Relaxed structures: Fm-3m TaC(100) on Fm-3m VH2(110)

6 cells of TaC(100) on 5 of VH2(110), with [01-3] along [1-11]; the film is strained by +4.9% and −1.1% in the plane and −0.4% along its normal. The learned potential PET-MAD placed the film on the substrate, for up to three pairs of terminations. DFT then relaxed up to 6 Å on each side of the interface, with the rest of the substrate held and the rest of the film rigid, and the same atoms of each slab alone.

The strained slab of Fm-3m TaC(100) alone (36 C and 36 Ta atoms), relaxed in r2SCAN+rVV10:
72
Lattice="-5.9139 4.1818 0 -2.9569 -8.3635 0 0 0 25.6" pbc="T T F"
C -2.874 -6.877 7.199
C -4.352 -4.089 7.199
C -1.395 -2.696 7.199
C -5.831 -1.302 7.199
C -2.874 0.092 7.199
C -4.352 2.88 7.199
Ta -5.091 -6.18 7.377
Ta -2.134 -4.786 7.377
Ta -6.57 -3.392 7.377
Ta -3.613 -1.998 7.377
Ta -0.656 -0.604 7.377
Ta -5.091 0.789 7.377
C -5.091 -6.18 9.441
C -2.134 -4.787 9.441
C -6.57 -3.393 9.441
C -3.613 -1.999 9.441
C -0.656 -0.605 9.441
C -5.091 0.789 9.441
Ta -2.873 -6.877 9.49
Ta -4.352 -4.09 9.49
Ta -1.395 -2.696 9.49
Ta -5.83 -1.302 9.49
Ta -2.873 0.092 9.49
Ta -4.352 2.88 9.49
C -2.874 -6.877 11.698
Ta -5.091 -6.18 11.653
Ta -2.134 -4.786 11.653
C -4.352 -4.089 11.698
Ta -6.57 -3.392 11.653
C -1.395 -2.695 11.698
Ta -3.613 -1.998 11.653
C -5.831 -1.301 11.698
Ta -0.656 -0.604 11.653
C -2.874 0.093 11.698
Ta -5.091 0.79 11.653
C -4.352 2.881 11.698
Ta -2.873 -6.877 13.904
C -5.091 -6.18 13.904
C -2.134 -4.786 13.904
Ta -4.352 -4.089 13.904
C -6.57 -3.392 13.904
Ta -1.395 -2.695 13.904
C -3.613 -1.998 13.904
Ta -5.83 -1.301 13.904
C -0.656 -0.605 13.904
Ta -2.873 0.093 13.904
C -5.091 0.789 13.904
Ta -4.352 2.88 13.904
C -2.875 -6.879 16.14
Ta -5.091 -6.182 16.067
Ta -2.134 -4.788 16.067
C -4.353 -4.091 16.14
Ta -6.569 -3.394 16.067
C -1.396 -2.697 16.14
Ta -3.613 -2 16.067
C -5.831 -1.303 16.14
Ta -0.656 -0.607 16.067
C -2.875 0.091 16.14
Ta -5.091 0.787 16.067
C -4.353 2.879 16.14
Ta -2.871 -6.876 18.186
Ta -4.35 -4.088 18.186
Ta -1.393 -2.694 18.186
Ta -5.828 -1.3 18.186
Ta -2.871 0.094 18.186
Ta -4.35 2.882 18.186
C -5.09 -6.181 18.397
C -2.133 -4.787 18.397
C -6.569 -3.393 18.397
C -3.612 -1.999 18.397
C -0.655 -0.605 18.397
C -5.09 0.789 18.397
